Relaxed structures from a DFT study of the reaction Si-N + HF → Si-F + H-N of one molecule with one Si-N bond in amorphous Hf2Si2O5N2

They can include metastable forms, forms that only their symmetry keeps from distorting, and reference structures, such as a clean host or a free molecule. Many lattices were held, and may come from another functional. Learned potentials proposed many of the starting structures, and made any amorphous part.

A cell of the film after the reaction (1 F, 1 H, 20 Hf, 20 N, 50 O and 20 Si atoms), relaxed in r2SCAN+rVV10:
112
Lattice="11.173 -0.1768 -0.0694 -0.1798 10.9036 -0.0753 -0.0705 -0.0753 11.4822" pbc="T T T"
Si 7.144 10.157 -0.061
O 7.699 0.826 0.156
F 1.074 10.308 0.193
O 3.351 8.714 0.377
O 4.844 4.977 0.496
O 9.572 6.08 0.512
N 5.725 7.49 0.614
Hf 9.737 8.242 0.764
O 0.671 4.643 0.945
O 4.238 0.276 0.997
N 6.607 3.253 1.09
Hf 3.767 6.678 1.127
O 10.097 10.128 1.231
Si 7.502 1.873 1.427
O 1.427 1.477 1.634
O 6.889 9.793 1.567
Si 0.519 0.091 1.777
Si 6.653 8.161 1.832
O 9.028 2.088 1.996
O 0.011 7.553 2.117
O 8.198 7.63 2.082
H 1.921 9.38 2.052
O 3.162 4.942 2.199
Hf 1.838 3.47 2.281
Hf 10.461 5.405 2.309
O 3.652 2.449 2.531
Hf 5.046 3.963 2.472
Hf 3.297 0.522 2.73
O 6.656 1.249 2.686
N 1.391 10.007 2.688
O 5.773 5.747 2.934
N 3.155 7.549 2.948
O 8.734 5.13 3.12
Si 10.06 2.146 3.224
N 11.031 3.534 3.18
O 10.94 0.689 3.275
N 6.163 8.25 3.481
Hf 1.292 7.926 3.727
N 4.309 10.009 3.67
Hf 6.393 10.576 3.726
Si 4.451 8.238 3.774
Hf 7.395 6.367 3.853
O 2.156 3.661 4.335
O 5.422 3.599 4.417
N 0.109 6.383 4.64
O 10.699 8.744 4.623
O 8.126 10.655 4.633
O 9.393 2.182 4.719
N 2.596 0.855 4.833
Hf 0.501 10.736 4.902
O 8.718 7.06 5.31
O 1.911 9.23 5.323
Si 2.274 2.405 5.38
Hf 0.102 4.293 5.371
O 4.243 7.887 5.376
Si 10.29 7.398 5.48
O 5.711 0.727 5.551
Si 9.031 0.843 5.659
Hf 3.727 10.145 5.662
Si 5.656 4.38 5.778
N 6.744 5.707 5.81
O 0.762 2.469 5.985
N 10.436 0.164 6.334
O 4.317 5.316 6.329
O 3.239 2.927 6.574
O 1.696 5.14 6.641
O 7.997 1.468 6.725
Si 6.364 1.546 6.846
O 5.418 9.339 6.802
N 5.889 3.219 7.023
Si 3.118 4.462 7.035
N 10.129 4.675 6.97
Hf 5.509 7.27 6.981
Hf 8.387 5.921 7.216
N 10.267 7.411 7.24
O 3.536 0.039 7.573
O 7.492 7.771 7.937
Si 10.74 0.328 7.995
Hf 0.587 6.212 7.995
O 6.064 0.831 8.269
O 1.117 0.115 8.438
O 7.93 4.025 8.38
O 6.091 5.691 8.425
Si 6.287 4.039 8.484
O 10.544 1.791 8.606
O 3.276 4.529 8.627
O 1.746 7.664 8.646
Hf 4.955 10.055 8.61
O 9.584 10.217 8.702
Hf 9.948 3.577 8.816
O 4.891 7.888 8.841
Si 2.623 0.431 8.888
Hf 9.3 8.339 8.944
O 3.038 1.932 9.305
O 8.94 6.199 9.422
N 0.388 4.946 9.581
Si 3.592 3.386 9.761
N 5.369 3.478 9.863
N 3.082 10.166 9.861
Hf 6.346 7.419 10.204
O 10.762 8.089 10.46
Hf 1.682 8.342 10.466
N 5.617 9.782 10.597
O 9.171 3.741 10.679
Si 8.753 5.271 10.775
N 8.025 8.72 10.803
O 7.099 5.369 10.919
O 2.558 3.783 10.973
Si 1.365 4.995 10.986
Si 6.016 4.136 11.32
N 2.109 6.493 11.271
Si 4.027 9.977 11.286

A cell of the film with the gas or its products, at a minimum along the reaction's path (1 F, 1 H, 20 Hf, 20 N, 50 O and 20 Si atoms), relaxed in r2SCAN+rVV10:
112
Lattice="11.4538 0.45 -0.1206 0.4542 11.0337 -0.2322 -0.1188 -0.2239 11.1051" pbc="T T T"
O 10.421 7.37 -0.214
O 4.385 9.805 -0.173
Hf 5.33 0.223 -0.054
N 7.456 10.03 -0.124
Si 10.4 0.758 0.003
N 7.812 6.552 0.029
N 4.724 6.994 0.101
Si 7.688 4.853 0.485
Hf 3.063 8.44 0.685
Hf 2.272 0.92 0.83
O 9.479 1.825 0.83
Hf 10.886 3.871 0.828
Si 6.288 6.816 0.85
O 0.234 0.197 1.126
O 0.703 8.554 1.052
O 4.201 1.326 1.288
O 2.995 4.322 1.338
O 8.864 4.253 1.429
O 11.597 5.529 1.395
N 6.33 5.215 1.482
Si 7.352 9.494 1.479
O 6.588 8.092 1.8
Hf 11.247 7.406 1.873
N 2.765 10.244 1.855
O 6.234 10.625 1.878
O 6.668 2.58 2.148
O 8.775 9.532 2.188
O 1.771 2.244 2.567
Hf 0.746 9.964 2.612
Hf 8.628 2.292 2.668
Si 2.811 3.562 2.742
O 1.652 6.995 2.769
O 10.563 3.494 2.965
O 4.128 8.402 2.978
Hf 5.489 1.213 3.192
O 4.303 3.073 3.262
Hf 6.053 4.286 3.261
O 10.957 9.071 3.303
Si 3.568 9.959 3.3
N 10.452 0.849 3.607
O 7.613 0.822 3.715
O 5 5.888 3.85
O 10.851 6.46 3.839
Hf 9.37 10.272 3.977
N 8.032 3.832 4.085
N 2.142 4.396 4.09
Hf 0.269 1.887 4.183
N 4.093 0.081 4.303
Si 4.503 7.366 4.275
Hf 9.782 4.846 4.422
N 2.149 9.968 4.38
Hf 1.411 6.309 4.558
O 8.185 8.939 4.813
O 5.698 8.108 5.019
O 5.967 2.662 5.144
N 3.086 7.403 5.204
O 1.972 2.194 5.603
N 10.656 3.327 5.58
Si 2.446 3.807 5.636
Si 2.292 8.817 5.714
Si 6.974 8.639 5.82
Hf 2.985 0.398 5.966
O 0.822 8.017 5.998
O 10.323 10.195 5.991
O 8.709 5.288 6.112
Hf 7.929 3.039 6.158
O 3.911 3.879 6.3
O 8.043 1.1 6.535
Si 5.095 2.829 6.527
O 1.643 4.989 6.486
O 6.534 10.018 6.514
O 10.004 7.503 6.692
Si 10.906 8.837 6.729
O 4.461 1.374 6.944
O 7.403 7.472 6.884
N 2.864 9.863 6.908
Si 8.723 6.572 7.148
Si 10.843 3.415 7.28
N 6.318 3.086 7.667
O 11.212 4.882 7.816
Hf 6.294 0.491 7.943
Hf 9.565 0.505 7.893
N 9.282 3.026 7.893
O 0.576 1.984 8.009
Si 1.163 5.208 8.105
O 11.1 9.504 8.201
O 0.808 6.723 8.46
N 8.801 5.835 8.678
F 3.943 7.773 8.721
N 8.475 10.919 8.687
O 5.384 10.478 8.827
Hf 3.491 9.722 8.892
O 2.197 4.525 9.102
Si 8.897 4.151 9.15
O 8.742 8.3 9.295
Si 6.051 3.198 9.417
N 10.739 1.022 9.574
Si 0.79 1.368 9.559
N 2.238 0.545 9.838
O 5.849 1.609 9.826
O 4.785 4.056 9.878
Si 8.614 9.79 9.924
Hf 0.353 7.889 10.024
N 7.504 3.757 10.096
Si 8.877 6.865 10.057
O 1.969 9.021 10.131
O 10.093 4.223 10.224
H 4.708 7.188 10.26
Hf 3.252 5.035 10.739
O 10.075 10.052 10.712
O 1.942 6.602 10.937
O 0.855 2.288 10.988

A cell of the film with the gas or its products, at a minimum along the reaction's path (1 F, 1 H, 20 Hf, 20 N, 50 O and 20 Si atoms), relaxed in r2SCAN+rVV10:
112
Lattice="11.4538 0.45 -0.1206 0.4542 11.0337 -0.2322 -0.1188 -0.2239 11.1051" pbc="T T T"
O 4.321 9.896 -0.17
O 1.899 6.763 -0.142
N 7.506 10.184 -0.095
Hf 5.349 0.288 -0.019
Si 10.406 0.755 -0.004
N 8.107 6.526 0.238
N 4.461 6.918 0.162
Si 7.722 4.885 0.488
Si 6.28 6.904 0.46
Hf 2.983 8.395 0.724
O 9.483 1.797 0.837
Hf 10.83 3.854 0.825
Hf 2.285 0.921 0.868
O 0.751 8.611 0.999
O 0.254 0.194 1.099
O 4.179 1.374 1.295
N 6.259 5.279 1.282
O 8.805 4.141 1.441
O 2.921 4.25 1.357
O 11.555 5.498 1.402
Si 7.296 9.505 1.444
O 6.458 8.134 1.524
Hf 11.289 7.403 1.783
N 2.759 10.251 1.875
O 6.204 10.649 1.905
O 6.65 2.551 2.108
O 8.685 9.462 2.219
O 1.783 2.176 2.612
Hf 0.744 9.98 2.617
Hf 8.61 2.292 2.66
O 1.683 7.002 2.721
Si 2.805 3.511 2.77
O 10.544 3.494 2.967
O 4.132 8.419 2.989
Hf 6.044 4.364 3.055
O 10.943 9.057 3.216
Hf 5.514 1.239 3.255
O 4.327 3.1 3.257
Si 3.571 9.964 3.312
N 10.449 0.842 3.597
O 7.614 0.822 3.726
O 4.988 5.891 3.791
O 10.86 6.454 3.808
Hf 9.349 10.248 3.941
N 7.974 3.86 4.055
N 2.109 4.353 4.089
Hf 0.242 1.894 4.197
N 4.079 0.095 4.321
Si 4.507 7.358 4.254
Hf 9.738 4.868 4.404
N 2.152 9.954 4.406
Hf 1.407 6.287 4.508
O 8.166 8.981 4.859
O 5.698 8.084 5.024
O 5.94 2.532 5.176
N 3.087 7.365 5.191
O 1.943 2.166 5.624
N 10.605 3.34 5.567
Si 2.418 3.78 5.639
Si 2.302 8.778 5.717
Si 6.943 8.666 5.845
O 10.331 10.211 5.949
Hf 2.973 0.362 5.978
O 0.812 8.004 5.96
Hf 7.872 3.053 6.136
O 8.672 5.327 6.097
O 3.893 3.861 6.274
O 8.023 1.113 6.544
Si 5.056 2.794 6.533
O 1.618 4.977 6.464
O 6.461 10.044 6.519
O 9.978 7.533 6.687
Si 10.902 8.85 6.691
O 7.381 7.516 6.92
N 2.927 9.768 6.941
O 4.391 1.368 7.007
Si 8.697 6.601 7.151
Si 10.78 3.456 7.263
N 6.276 3.096 7.664
O 11.144 4.936 7.77
Hf 9.553 0.514 7.86
N 9.229 3.054 7.876
Hf 6.296 0.514 7.953
O 0.527 2.057 8.02
Si 1.117 5.212 8.068
O 11.119 9.536 8.155
O 0.826 6.746 8.392
N 8.792 5.864 8.678
N 8.48 10.898 8.654
O 5.392 10.505 8.868
Hf 3.442 9.958 8.955
Si 8.852 4.18 9.134
O 2.119 4.506 9.077
Si 6 3.244 9.418
O 8.782 8.304 9.361
N 10.717 1.042 9.565
Si 0.722 1.449 9.564
N 2.19 0.633 9.809
O 5.848 1.644 9.83
O 4.693 4.054 9.86
Si 8.625 9.807 9.927
F 6.235 7.308 9.989
Hf 0.347 7.895 9.959
O 2.122 8.824 9.976
N 7.453 3.833 10.071
Si 8.945 6.848 10.085
O 10.058 4.194 10.209
H 4.37 7.102 10.314
O 10.107 10.048 10.692
Hf 3.122 4.972 10.772
O 10.434 7.128 10.814
O 0.837 2.311 11.01

A cell of the film after the reaction (1 F, 1 H, 20 Hf, 20 N, 50 O and 20 Si atoms), relaxed in r2SCAN+rVV10:
112
Lattice="11.4538 0.45 -0.1206 0.4542 11.0337 -0.2322 -0.1188 -0.2239 11.1051" pbc="T T T"
O 4.37 9.786 -0.233
Hf 5.339 0.259 -0.053
N 7.491 10.161 -0.118
Si 10.403 0.749 -0.021
N 8.05 6.541 0.207
Si 7.743 4.887 0.489
Si 6.182 6.844 0.572
N 4.359 6.78 0.726
Hf 3.004 8.427 0.65
O 9.486 1.795 0.823
Hf 10.849 3.87 0.825
Hf 2.264 0.951 0.869
O 0.752 8.587 0.983
O 0.251 0.181 1.084
O 4.181 1.337 1.273
O 2.875 4.195 1.303
N 6.312 5.22 1.344
O 8.844 4.155 1.436
O 11.564 5.528 1.379
Si 7.305 9.489 1.427
O 6.48 8.121 1.552
H 4.215 6.404 1.675
Hf 11.248 7.421 1.787
N 2.777 10.254 1.848
O 6.209 10.633 1.885
O 6.664 2.553 2.12
O 8.709 9.466 2.182
O 1.773 2.174 2.613
Hf 0.751 9.971 2.592
Hf 8.627 2.285 2.652
Si 2.798 3.511 2.748
O 1.657 7 2.708
O 10.566 3.494 2.967
O 4.163 8.459 3.05
Hf 6.058 4.335 3.119
Hf 5.517 1.224 3.219
O 4.319 3.093 3.225
O 10.947 9.063 3.217
Si 3.574 9.985 3.302
N 10.439 0.834 3.574
O 7.611 0.811 3.713
O 4.969 5.908 3.767
O 10.844 6.458 3.798
Hf 9.342 10.239 3.924
N 8.002 3.849 4.055
N 2.12 4.372 4.062
Hf 0.238 1.874 4.199
N 4.075 0.124 4.308
Si 4.502 7.37 4.284
Hf 9.752 4.862 4.406
N 2.144 9.984 4.386
Hf 1.396 6.299 4.495
O 8.157 8.942 4.816
O 5.69 8.042 5.099
O 5.947 2.605 5.156
N 3.065 7.377 5.193
O 1.947 2.184 5.608
N 10.608 3.324 5.569
Si 2.421 3.797 5.614
Si 2.285 8.801 5.696
Si 6.96 8.659 5.846
O 0.796 8.03 5.934
O 10.297 10.207 5.936
Hf 2.975 0.388 5.964
Hf 7.884 3.069 6.141
O 8.669 5.316 6.097
O 3.889 3.884 6.266
O 1.605 4.983 6.434
O 8.013 1.128 6.539
Si 5.064 2.828 6.522
O 6.5 10.057 6.497
O 9.986 7.513 6.661
Si 10.885 8.848 6.672
O 7.408 7.528 6.936
N 2.914 9.793 6.918
O 4.41 1.388 6.973
Si 8.708 6.591 7.151
Si 10.793 3.443 7.264
N 6.276 3.116 7.666
O 11.155 4.923 7.766
Hf 6.296 0.53 7.935
Hf 9.547 0.513 7.852
N 9.243 3.045 7.88
O 0.545 2.042 8.012
Si 1.124 5.215 8.045
O 11.089 9.53 8.138
O 0.81 6.749 8.348
N 8.798 5.856 8.676
N 8.473 10.911 8.651
O 5.387 10.509 8.831
Hf 3.438 9.95 8.925
O 2.14 4.517 9.043
Si 8.865 4.172 9.138
O 8.734 8.298 9.342
Si 6.009 3.254 9.426
N 10.73 1.024 9.549
Si 0.736 1.431 9.554
N 2.217 0.636 9.815
O 5.828 1.65 9.822
O 4.723 4.098 9.886
Hf 0.346 7.886 9.93
O 2.065 8.901 9.942
Si 8.616 9.804 9.91
N 7.472 3.815 10.08
Si 8.919 6.85 10.081
F 5.849 7.053 10.093
O 10.075 4.194 10.205
O 10.096 10.044 10.677
Hf 3.13 4.986 10.762
O 1.842 6.585 10.832
O 10.41 7.142 10.805
O 0.829 2.299 10.998

A cell of the film after the reaction (1 F, 1 H, 20 Hf, 20 N, 50 O and 20 Si atoms), relaxed in r2SCAN+rVV10:
112
Lattice="11.173 -0.1768 -0.0694 -0.1798 10.9036 -0.0753 -0.0705 -0.0753 11.4822" pbc="T T T"
Si 7.089 10.232 -0.107
O 7.724 0.884 0.167
O 4.858 4.901 0.217
O 3.376 8.631 0.286
O 9.711 6.185 0.443
N 5.775 7.528 0.539
Hf 9.783 8.331 0.688
O 4.096 0.2 1.086
O 0.55 4.768 1.064
Hf 3.864 6.626 1.066
O 10.293 10.223 1.083
N 6.623 3.29 1.162
Si 7.522 1.915 1.45
O 6.878 9.842 1.528
O 1.289 1.514 1.662
Si 6.697 8.2 1.757
O 9.041 2.194 2
O 8.255 7.705 2.005
O 3.193 4.891 2.081
O 0.016 7.686 2.054
Si 0.34 0.278 2.161
Hf 1.807 3.482 2.278
Hf 5.015 3.902 2.441
Hf 10.469 5.542 2.388
O 3.58 2.409 2.515
O 6.67 1.278 2.695
Hf 3.179 0.453 2.8
O 5.752 5.736 2.772
N 3.218 7.533 2.874
N 1.247 10.163 2.883
O 8.682 5.167 2.999
Si 9.933 2.318 3.333
N 11.01 3.622 3.289
O 10.757 0.824 3.419
N 6.187 8.245 3.403
Hf 1.373 8.122 3.554
Si 4.482 8.214 3.745
N 4.29 9.978 3.692
Hf 6.35 10.574 3.675
Hf 7.341 6.365 3.781
O 2.237 3.687 4.346
O 5.333 3.697 4.421
N 0.22 6.484 4.549
O 10.697 8.83 4.588
O 8.042 10.622 4.629
O 9.136 2.239 4.744
N 2.644 0.876 4.907
Hf 0.558 10.758 4.986
O 8.823 7.005 5.164
O 4.354 7.837 5.349
O 1.94 9.215 5.348
Si 2.342 2.434 5.422
Hf 0.35 4.433 5.355
Si 10.372 7.459 5.389
O 5.651 0.732 5.545
Si 8.927 0.841 5.636
Hf 3.745 10.133 5.684
Si 5.673 4.412 5.799
N 6.753 5.753 5.763
O 0.819 2.527 5.997
N 10.36 0.238 6.28
O 3.341 2.9 6.614
O 4.41 5.297 6.59
O 7.92 1.327 6.805
Si 6.301 1.526 6.846
O 1.881 5.103 6.828
N 10.34 4.796 6.889
O 5.345 9.358 6.871
N 6.007 3.237 6.997
Hf 5.568 7.291 7.008
Hf 8.508 6.017 7.059
N 10.323 7.508 7.165
Si 3.257 4.357 7.283
O 3.349 -0.06 7.615
O 7.546 7.801 7.756
Si 10.574 0.316 7.943
Hf 0.639 6.283 7.938
O 8.2 4.157 8.004
O 5.841 0.872 8.261
O 0.668 10.654 8.287
Si 6.604 4.06 8.387
O 6.235 5.672 8.506
O 10.598 1.776 8.603
O 1.951 7.624 8.575
O 9.268 10.334 8.614
Hf 10.067 3.611 8.691
Hf 4.814 10.059 8.667
Si 2.308 0.236 8.845
O 3.409 4.158 8.889
O 5.008 7.891 8.905
Hf 9.301 8.433 8.851
O 2.226 1.817 9.152
O 8.845 6.372 9.422
N 0.355 5.101 9.573
H 6.163 2.297 9.819
N 6.316 3.302 9.839
Si 2.984 2.987 9.949
N 2.882 10.171 9.942
Hf 6.495 7.31 10.18
Hf 1.751 8.204 10.396
O 10.842 8.241 10.372
O 9.232 3.843 10.506
N 5.514 10.007 10.612
F 4.151 2.219 10.7
Si 8.855 5.367 10.74
N 8.003 8.81 10.742
O 2.077 3.611 11.12
Si 1.197 5.045 11.065
O 7.23 5.446 11.068
Si 6.193 4.13 11.309
N 2.138 6.412 11.282
Si 3.944 9.992 11.314

A cell of the film with the gas or its products, at a minimum along the reaction's path (1 F, 1 H, 20 Hf, 20 N, 50 O and 20 Si atoms), relaxed in r2SCAN+rVV10:
112
Lattice="11.4538 0.45 -0.1206 0.4542 11.0337 -0.2322 -0.1188 -0.2239 11.1051" pbc="T T T"
O 10.395 7.342 -0.195
O 4.359 9.873 -0.15
O 1.948 6.743 -0.103
N 7.464 10.008 -0.079
Hf 5.371 0.227 0
Si 10.406 0.736 0.034
N 7.744 6.553 0.03
N 4.584 6.948 0.248
Si 7.676 4.862 0.505
Hf 3.111 8.322 0.699
Hf 10.879 3.851 0.844
Si 6.17 6.792 0.849
Hf 2.31 0.865 0.872
O 9.51 1.821 0.864
O 0.703 8.559 1.034
O 0.262 0.156 1.126
O 4.216 1.322 1.328
O 2.991 4.252 1.358
O 8.865 4.261 1.443
O 11.6 5.496 1.43
N 6.316 5.182 1.494
Si 7.333 9.443 1.514
O 6.551 8.057 1.809
Hf 11.28 7.384 1.862
N 2.788 10.198 1.882
O 6.24 10.602 1.922
O 6.679 2.537 2.171
O 8.749 9.473 2.241
O 1.789 2.176 2.602
Hf 0.774 9.932 2.619
Hf 8.633 2.274 2.695
Si 2.821 3.509 2.762
O 1.676 6.993 2.782
O 10.559 3.476 2.988
O 4.15 8.376 3.039
Hf 5.507 1.189 3.246
O 4.315 3.041 3.302
Hf 6.054 4.267 3.265
O 10.971 9.042 3.299
Si 3.581 9.923 3.333
N 10.473 0.817 3.62
O 7.641 0.795 3.752
O 5.022 5.858 3.903
O 10.865 6.437 3.854
Hf 9.395 10.236 3.99
N 8.029 3.809 4.108
N 2.135 4.347 4.101
N 4.554 11.087 4.107
Hf 0.27 1.869 4.202
Si 4.514 7.334 4.316
Hf 9.774 4.837 4.442
N 2.163 9.931 4.421
Hf 1.421 6.27 4.56
O 8.213 8.907 4.876
O 5.704 8.077 5.078
O 5.972 2.595 5.18
N 3.093 7.351 5.244
O 1.969 2.155 5.63
N 10.641 3.315 5.599
Si 2.445 3.768 5.65
Si 2.3 8.77 5.746
Si 6.976 8.653 5.848
Hf 2.983 0.35 5.992
O 0.82 7.98 6.02
O 10.343 10.18 6.013
O 8.672 5.317 6.118
Hf 7.927 3.012 6.176
O 3.915 3.849 6.305
O 1.636 4.951 6.489
O 6.523 10.022 6.542
O 8.048 1.077 6.57
Si 5.088 2.791 6.552
O 9.953 7.519 6.722
Si 10.911 8.816 6.758
O 4.439 1.347 6.987
O 7.333 7.489 6.988
N 2.91 9.784 6.952
Si 8.694 6.572 7.184
Si 10.834 3.398 7.298
N 6.313 3.054 7.692
O 11.219 4.856 7.842
Hf 9.569 0.476 7.917
N 9.273 3.019 7.91
Hf 6.31 0.504 7.981
O 0.561 1.958 8.03
H 5.719 7.669 7.994
Si 1.178 5.175 8.116
O 11.107 9.482 8.232
F 4.822 7.764 8.316
O 0.792 6.689 8.449
N 8.787 5.824 8.702
N 8.477 10.9 8.718
O 5.424 10.484 8.877
Hf 3.499 9.824 8.951
O 2.245 4.541 9.097
Si 8.898 4.139 9.173
O 8.723 8.289 9.319
Si 6.055 3.194 9.448
N 10.732 0.999 9.601
Si 0.765 1.362 9.585
N 2.217 0.524 9.83
O 5.869 1.605 9.865
O 4.792 4.047 9.907
Hf 0.37 7.821 10.042
O 2.124 8.78 9.993
Si 8.613 9.775 9.96
N 7.512 3.746 10.121
Si 8.838 6.855 10.089
O 10.108 4.201 10.232
Hf 3.276 5.046 10.8
O 10.065 10.042 10.751
O 0.864 2.252 11.015

A cell of the film with the gas or its products, at a minimum along the reaction's path (1 F, 1 H, 20 Hf, 20 N, 50 O and 20 Si atoms), relaxed in r2SCAN+rVV10:
112
Lattice="11.4538 0.45 -0.1206 0.4542 11.0337 -0.2322 -0.1188 -0.2239 11.1051" pbc="T T T"
O 10.408 7.411 -0.224
O 4.328 10.025 -0.177
O 1.948 6.83 -0.121
N 7.468 10.134 -0.125
Hf 5.397 0.387 -0.037
Si 10.407 0.776 0.016
N 7.775 6.649 0.052
N 4.598 7.008 0.169
Si 7.655 4.985 0.56
Hf 3.123 8.401 0.64
O 9.487 1.84 0.847
Hf 10.856 3.878 0.849
Si 6.157 6.907 0.836
Hf 2.315 0.905 0.859
O 0.704 8.619 1.034
O 0.261 0.215 1.113
O 4.193 1.402 1.326
O 8.798 4.229 1.386
O 2.868 4.411 1.424
O 11.487 5.56 1.407
N 6.306 5.314 1.525
Si 7.343 9.56 1.466
O 6.528 8.188 1.757
Hf 11.262 7.46 1.869
N 2.784 10.233 1.868
O 6.242 10.705 1.869
O 6.642 2.605 2.138
O 8.76 9.558 2.19
O 1.757 2.222 2.57
Hf 0.769 9.987 2.619
Hf 8.591 2.318 2.67
Si 2.766 3.57 2.767
O 1.638 6.997 2.791
O 10.508 3.535 2.966
O 4.138 8.382 3.023
Hf 5.459 1.253 3.222
O 4.27 3.114 3.277
Hf 6.026 4.311 3.259
O 10.955 9.1 3.286
Si 3.577 9.93 3.309
N 10.484 0.874 3.621
O 7.623 0.847 3.705
O 5.03 5.893 3.929
O 10.832 6.491 3.856
Hf 9.371 10.298 3.978
N 7.993 3.857 4.092
N 2.055 4.346 4.123
Hf 0.25 1.947 4.178
N 4.079 0.08 4.301
Si 4.511 7.366 4.325
Hf 9.739 4.896 4.438
N 2.167 9.917 4.408
Hf 1.391 6.287 4.567
O 8.168 8.976 4.807
O 5.938 2.56 5.091
O 5.667 8.157 5.083
N 3.087 7.345 5.241
O 1.926 2.156 5.624
N 10.636 3.398 5.582
Si 2.408 3.768 5.661
Si 2.311 8.766 5.741
Si 6.965 8.713 5.836
Hf 2.937 0.344 5.944
O 0.832 7.987 6.008
O 10.356 10.178 5.971
Hf 7.899 3.021 6.143
O 8.662 5.339 6.121
O 3.903 3.826 6.25
O 8.172 1.109 6.464
Si 5.053 2.735 6.463
O 1.627 4.955 6.517
O 6.554 10.104 6.513
O 10.002 7.517 6.691
Si 10.925 8.832 6.731
O 4.375 1.323 6.936
O 7.397 7.555 6.912
N 2.925 9.777 6.949
Si 8.697 6.63 7.144
Si 10.808 3.462 7.275
N 6.281 2.891 7.614
Hf 9.615 0.487 7.869
N 9.236 3.092 7.884
O 11.211 4.89 7.893
Hf 6.329 0.577 7.971
O 0.519 2.004 8
Si 1.179 5.209 8.136
O 11.12 9.522 8.196
O 0.802 6.729 8.449
F 5.458 4.926 8.618
N 8.8 5.912 8.687
N 8.515 10.945 8.653
O 5.406 10.585 8.861
Hf 3.459 9.997 8.95
Si 8.911 4.236 9.102
O 2.254 4.579 9.113
Si 5.796 3.345 9.335
O 8.707 8.357 9.299
N 10.727 1.052 9.585
Si 0.728 1.459 9.573
H 6.99 5.001 9.615
N 2.2 0.663 9.805
O 6.013 1.69 9.826
Si 8.619 9.85 9.918
N 7.326 4.084 9.986
Hf 0.383 7.875 10.034
O 2.118 8.883 9.971
Si 8.855 6.943 10.077
O 10.006 4.194 10.25
O 4.551 3.603 10.347
O 10.078 10.081 10.712
Hf 3.265 5.059 10.825
O 0.832 2.344 10.998

A cell of the film after the reaction (1 F, 1 H, 20 Hf, 20 N, 50 O and 20 Si atoms), relaxed in r2SCAN+rVV10:
112
Lattice="11.4538 0.45 -0.1206 0.4542 11.0337 -0.2322 -0.1188 -0.2239 11.1051" pbc="T T T"
O 10.355 7.406 -0.209
O 4.292 10.031 -0.17
Hf 5.373 0.392 -0.05
O 1.905 6.829 -0.121
N 7.45 10.146 -0.124
Si 10.386 0.79 0.006
N 7.712 6.577 -0.028
N 4.551 6.998 0.163
Si 7.67 4.958 0.555
Hf 3.089 8.393 0.645
O 9.442 1.868 0.807
Si 6.127 6.858 0.782
Hf 2.306 0.892 0.854
Hf 10.892 3.906 0.86
O 0.663 8.627 1.023
O 0.226 0.232 1.12
O 4.181 1.411 1.314
O 8.855 4.319 1.44
O 2.896 4.363 1.403
O 11.561 5.569 1.413
N 6.29 5.27 1.493
Si 7.309 9.54 1.455
O 6.52 8.146 1.696
Hf 11.242 7.46 1.858
N 2.753 10.228 1.869
O 6.206 10.678 1.876
O 6.662 2.591 2.126
O 8.722 9.532 2.192
O 1.764 2.211 2.584
Hf 0.741 9.983 2.613
Hf 8.607 2.303 2.685
Si 2.78 3.553 2.764
O 1.633 7.042 2.778
O 10.535 3.518 2.965
O 4.14 8.4 3.024
Hf 5.469 1.244 3.22
Hf 6.03 4.31 3.249
O 4.285 3.106 3.278
O 10.931 9.092 3.282
Si 3.559 9.941 3.308
N 10.448 0.871 3.607
O 7.608 0.835 3.703
O 10.831 6.482 3.839
O 5.046 5.907 3.917
Hf 9.345 10.277 3.974
N 8 3.841 4.085
N 2.083 4.362 4.11
Hf 0.252 1.919 4.184
N 4.063 0.093 4.298
Si 4.51 7.377 4.321
Hf 9.744 4.882 4.421
N 2.145 9.937 4.408
Hf 1.393 6.295 4.544
O 8.149 8.96 4.814
O 5.941 2.57 5.098
O 5.646 8.171 5.104
N 3.076 7.357 5.227
O 1.935 2.172 5.623
N 10.635 3.376 5.571
Si 2.416 3.786 5.655
Si 2.293 8.775 5.734
Hf 2.936 0.354 5.95
Si 6.955 8.703 5.857
O 0.815 7.989 6.002
O 10.33 10.17 5.969
Hf 7.905 3.034 6.149
O 8.663 5.318 6.11
O 3.905 3.845 6.268
O 8.155 1.118 6.47
Si 5.057 2.751 6.47
O 1.63 4.979 6.498
O 6.565 10.096 6.542
O 9.98 7.506 6.696
Si 10.902 8.823 6.729
O 4.382 1.334 6.932
O 7.383 7.526 6.912
N 2.913 9.781 6.944
Si 8.682 6.599 7.146
Si 10.81 3.459 7.263
N 6.286 2.922 7.613
O 11.188 4.913 7.829
Hf 9.591 0.487 7.865
N 9.25 3.086 7.89
Hf 6.295 0.591 7.987
O 0.535 2.033 8.009
Si 1.151 5.227 8.11
O 11.089 9.523 8.193
O 0.773 6.743 8.44
N 8.798 5.88 8.69
N 8.492 10.97 8.671
F 6.059 5.05 8.759
O 5.382 10.571 8.86
Hf 3.434 9.983 8.951
Si 8.95 4.228 9.128
O 2.204 4.587 9.101
Si 5.937 3.457 9.315
O 8.678 8.353 9.301
N 10.72 1.061 9.577
Si 0.726 1.465 9.573
N 2.19 0.655 9.798
O 5.941 1.712 9.822
Si 8.597 9.851 9.916
Hf 0.342 7.879 10.033
O 2.082 8.878 9.973
Si 8.813 6.922 10.059
N 7.548 3.673 10.173
O 4.591 3.784 10.151
O 10.102 4.223 10.234
H 7.834 2.739 10.507
O 10.059 10.091 10.705
Hf 3.219 5.063 10.81
O 0.848 2.328 11.012
